Relaxed structures from a DFT study of F on O's site next to a vacancy of O in ZnO (P63mc)

They can include metastable forms, forms that only their symmetry keeps from distorting, and reference structures, such as a clean host or a free molecule. Many lattices were held, and may come from another functional. Learned potentials proposed many of the starting structures, and made any amorphous part.

A supercell with the defect (1 F, 34 O and 36 Zn atoms, charge +1), relaxed in r2SCAN:
71
Lattice="1.6177 -8.4059 -5.2115 -1.6177 8.4059 -5.2115 9.7063 0 -5.2115" pbc="T T T"
O 8.079 -0.95 -13.661
Zn 8.129 0.926 -13.056
Zn 9.735 -1.816 -13.049
O 8.075 -4.67 -11.059
O 6.457 -1.867 -11.068
O 9.703 -1.855 -11.064
O 8.086 0.928 -11.067
O 6.484 3.741 -11.064
O 4.831 0.95 -11.028
O 8.102 6.555 -11.048
Zn 6.452 -3.73 -10.45
Zn 9.687 -3.741 -10.432
Zn 1.632 -0.938 -10.423
Zn 4.853 -0.932 -10.424
Zn 8.069 -0.943 -10.43
Zn 6.462 1.878 -10.431
Zn 4.868 4.674 -10.425
Zn 8.088 4.691 -10.428
Zn 3.259 1.88 -10.305
O 8.107 -6.542 -8.456
O 6.453 -3.724 -8.464
O 9.718 -3.732 -8.451
O 8.083 -0.927 -8.454
O 3.241 -3.731 -8.449
O 4.833 -0.867 -8.445
O 1.655 -0.834 -8.421
O 0.094 1.844 -8.421
O 6.399 1.87 -8.446
O 1.658 4.626 -8.44
O 4.8 4.608 -8.444
O 8.095 4.698 -8.445
Zn 1.891 1.097 -8.122
Zn 4.678 1.033 -7.899
Zn 3.226 3.526 -7.901
Zn 6.492 -7.477 -7.796
Zn 1.617 -4.656 -7.81
Zn 4.855 -4.663 -7.789
Zn 8.081 -4.661 -7.838
Zn 3.243 -1.859 -7.832
Zn 9.694 -1.863 -7.813
Zn 6.446 -1.842 -7.834
Zn 8.031 0.935 -7.814
Zn 0.006 3.734 -7.828
Zn 6.472 3.752 -7.828
Zn 1.652 6.502 -7.815
Zn 4.837 6.498 -7.839
O 6.472 -1.871 -5.852
O 4.833 0.937 -5.905
O 3.222 3.706 -5.907
O 3.267 -7.448 -5.791
O 1.617 -4.661 -5.834
O 4.866 -4.699 -5.813
O 3.247 -1.871 -5.847
F 1.629 0.938 -5.832
O 8.092 0.938 -5.838
O 0.009 3.736 -5.843
O 1.623 6.531 -5.839
Zn 1.608 -6.527 -5.211
Zn 3.249 -3.749 -5.208
Zn 1.622 -1.095 -5.154
Zn 4.867 -0.923 -5.226
Zn 8.085 -0.936 -5.216
Zn -0.141 1.942 -5.155
Zn 6.468 1.864 -5.23
Zn 1.634 4.665 -5.221
Zn 3.38 1.946 -5.136
O 1.636 -0.932 -3.221
O 4.855 -0.927 -3.247
O -0.01 1.858 -3.219
O 3.233 1.864 -3.221
Zn 1.618 0.934 -2.566

A supercell with the defect (1 F, 34 O and 36 Zn atoms, charge +1), relaxed in HSE06:
71
Lattice="1.6177 -8.4059 -5.2115 -1.6177 8.4059 -5.2115 9.7063 0 -5.2115" pbc="T T T"
O 8.081 -0.947 -13.661
Zn 8.125 0.926 -13.055
Zn 9.729 -1.825 -13.049
O 8.075 -4.671 -11.058
O 6.459 -1.865 -11.066
O 9.703 -1.856 -11.063
O 8.086 0.931 -11.065
O 6.482 3.74 -11.061
O 4.835 0.946 -11.032
O 8.099 6.554 -11.048
Zn 6.458 -3.725 -10.447
Zn 9.686 -3.742 -10.433
Zn 1.629 -0.939 -10.426
Zn 4.851 -0.933 -10.424
Zn 8.071 -0.94 -10.431
Zn 6.46 1.877 -10.431
Zn 4.867 4.673 -10.426
Zn 8.084 4.692 -10.428
Zn 3.258 1.879 -10.342
O 8.106 -6.542 -8.455
O 6.458 -3.728 -8.462
O 9.716 -3.732 -8.451
O 8.085 -0.929 -8.453
O 3.239 -3.731 -8.447
O 4.837 -0.882 -8.445
O 1.65 -0.847 -8.425
O 0.084 1.849 -8.425
O 6.41 1.868 -8.446
O 1.649 4.636 -8.442
O 4.808 4.616 -8.444
O 8.093 4.693 -8.445
Zn 1.867 1.082 -8.124
Zn 4.709 1.012 -7.886
Zn 3.224 3.567 -7.887
Zn 6.493 -7.479 -7.802
Zn 1.616 -4.655 -7.81
Zn 4.856 -4.659 -7.797
Zn 8.085 -4.664 -7.835
Zn 3.242 -1.859 -7.832
Zn 9.695 -1.865 -7.813
Zn 6.454 -1.849 -7.832
Zn 8.041 0.932 -7.815
Zn 0.005 3.735 -7.83
Zn 6.47 3.747 -7.828
Zn 1.647 6.511 -7.813
Zn 4.841 6.506 -7.838
O 4.837 0.935 -5.892
O 3.223 3.712 -5.893
O 3.261 -7.451 -5.798
O 1.616 -4.659 -5.834
O 4.864 -4.693 -5.818
O 3.245 -1.871 -5.846
O 6.473 -1.872 -5.85
F 1.628 0.938 -5.821
O 8.093 0.938 -5.839
O 0.006 3.738 -5.843
O 1.62 6.532 -5.838
Zn 1.609 -6.525 -5.215
Zn 3.248 -3.75 -5.21
Zn 1.621 -1.098 -5.155
Zn 4.868 -0.929 -5.225
Zn 8.085 -0.934 -5.217
Zn -0.143 1.946 -5.157
Zn 6.473 1.865 -5.229
Zn 1.628 4.668 -5.219
Zn 3.383 1.948 -5.138
O 1.631 -0.931 -3.223
O 4.854 -0.929 -3.246
O -0.008 1.861 -3.222
O 3.235 1.865 -3.221
Zn 1.619 0.935 -2.576

A supercell with the defect (1 F, 34 O and 36 Zn atoms, charge +1), relaxed in PBEsol:
71
Lattice="1.6177 -8.4059 -5.2115 -1.6177 8.4059 -5.2115 9.7063 0 -5.2115" pbc="T T T"
O 8.08 -0.95 -13.661
Zn 8.128 0.926 -13.056
Zn 9.736 -1.816 -13.049
O 8.074 -4.669 -11.059
O 6.458 -1.867 -11.068
O 9.702 -1.855 -11.065
O 8.082 0.929 -11.068
O 6.484 3.743 -11.064
O 4.83 0.95 -11.027
O 8.102 6.556 -11.047
Zn 6.453 -3.729 -10.447
Zn 9.685 -3.74 -10.431
Zn 1.634 -0.936 -10.424
Zn 4.852 -0.931 -10.423
Zn 8.07 -0.94 -10.429
Zn 6.459 1.881 -10.43
Zn 4.868 4.674 -10.424
Zn 8.088 4.693 -10.426
Zn 3.256 1.881 -10.305
O 8.107 -6.542 -8.455
O 6.454 -3.723 -8.463
O 9.717 -3.732 -8.451
O 8.083 -0.928 -8.454
O 3.239 -3.73 -8.449
O 4.833 -0.868 -8.446
O 1.656 -0.836 -8.424
O 0.092 1.845 -8.425
O 6.4 1.87 -8.446
O 1.658 4.623 -8.441
O 4.802 4.608 -8.444
O 8.094 4.699 -8.445
Zn 1.887 1.095 -8.123
Zn 4.681 1.032 -7.898
Zn 3.227 3.528 -7.9
Zn 6.492 -7.478 -7.796
Zn 1.616 -4.656 -7.808
Zn 4.855 -4.662 -7.791
Zn 8.081 -4.662 -7.836
Zn 3.244 -1.858 -7.832
Zn 9.694 -1.864 -7.811
Zn 6.447 -1.843 -7.832
Zn 8.031 0.934 -7.813
Zn 0.006 3.733 -7.831
Zn 6.473 3.751 -7.828
Zn 1.653 6.5 -7.814
Zn 4.839 6.498 -7.838
O 6.472 -1.871 -5.851
O 4.836 0.935 -5.906
O 3.222 3.71 -5.908
O 3.265 -7.448 -5.797
O 1.615 -4.66 -5.834
O 4.865 -4.697 -5.814
O 3.248 -1.873 -5.848
F 1.627 0.937 -5.829
O 8.091 0.938 -5.838
O 0.008 3.738 -5.846
O 1.623 6.53 -5.839
Zn 1.609 -6.526 -5.213
Zn 3.248 -3.751 -5.208
Zn 4.868 -0.925 -5.224
Zn 8.085 -0.934 -5.215
Zn -0.149 1.948 -5.152
Zn 6.468 1.865 -5.228
Zn 1.634 4.665 -5.219
Zn 1.623 -1.104 -5.149
Zn 3.386 1.95 -5.139
O 1.636 -0.936 -3.217
O 4.855 -0.929 -3.246
O -0.012 1.858 -3.217
O 3.235 1.865 -3.223
Zn 1.621 0.934 -2.573

A supercell with the defect (1 F, 34 O and 36 Zn atoms, charge +1), relaxed in RPBE:
71
Lattice="1.6177 -8.4059 -5.2115 -1.6177 8.4059 -5.2115 9.7063 0 -5.2115" pbc="T T T"
O 8.073 -0.956 -13.662
Zn 9.739 -1.81 -13.052
Zn 8.127 0.924 -13.062
O 8.071 -4.668 -11.06
O 6.451 -1.869 -11.072
O 9.702 -1.849 -11.067
O 8.083 0.925 -11.072
O 6.49 3.746 -11.071
O 4.823 0.96 -11.019
O 8.11 6.563 -11.044
Zn 6.439 -3.736 -10.459
Zn 9.684 -3.736 -10.436
Zn 1.64 -0.931 -10.411
Zn 4.851 -0.926 -10.424
Zn 8.065 -0.945 -10.431
Zn 6.466 1.883 -10.432
Zn 4.872 4.676 -10.427
Zn 8.096 4.693 -10.431
Zn 3.269 1.889 -10.236
O 8.104 -6.542 -8.461
O 3.244 -3.734 -8.451
O 6.445 -3.72 -8.47
O 9.718 -3.729 -8.452
O 8.082 -0.927 -8.454
O 1.66 -0.822 -8.406
O 4.827 -0.845 -8.443
O 0.102 1.837 -8.407
O 6.388 1.87 -8.445
O 1.672 4.61 -8.437
O 4.793 4.596 -8.443
O 8.1 4.702 -8.445
Zn 1.908 1.108 -8.104
Zn 4.634 1.068 -7.925
Zn 3.232 3.473 -7.926
Zn 6.489 -7.475 -7.787
Zn 1.62 -4.663 -7.81
Zn 4.856 -4.67 -7.779
Zn 8.076 -4.657 -7.847
Zn 3.248 -1.862 -7.836
Zn 9.697 -1.858 -7.811
Zn 6.437 -1.835 -7.84
Zn 8.021 0.937 -7.815
Zn 0.005 3.734 -7.832
Zn 6.477 3.756 -7.832
Zn 1.658 6.49 -7.817
Zn 4.83 6.489 -7.845
O 6.471 -1.871 -5.857
F 1.629 0.935 -5.859
O 4.827 0.937 -5.931
O 3.217 3.696 -5.932
O 3.282 -7.436 -5.77
O 1.616 -4.66 -5.832
O 4.869 -4.707 -5.804
O 3.251 -1.872 -5.848
O 8.094 0.942 -5.836
O 0.014 3.732 -5.845
O 1.623 6.529 -5.838
Zn 1.611 -6.526 -5.2
Zn 3.251 -3.749 -5.207
Zn 4.87 -0.915 -5.232
Zn 8.085 -0.935 -5.219
Zn -0.138 1.936 -5.154
Zn 6.459 1.861 -5.238
Zn 1.642 4.66 -5.225
Zn 1.625 -1.095 -5.15
Zn 3.383 1.945 -5.132
O 4.853 -0.923 -3.251
O 1.643 -0.931 -3.214
O -0.007 1.847 -3.214
O 3.228 1.86 -3.219
Zn 1.623 0.932 -2.544
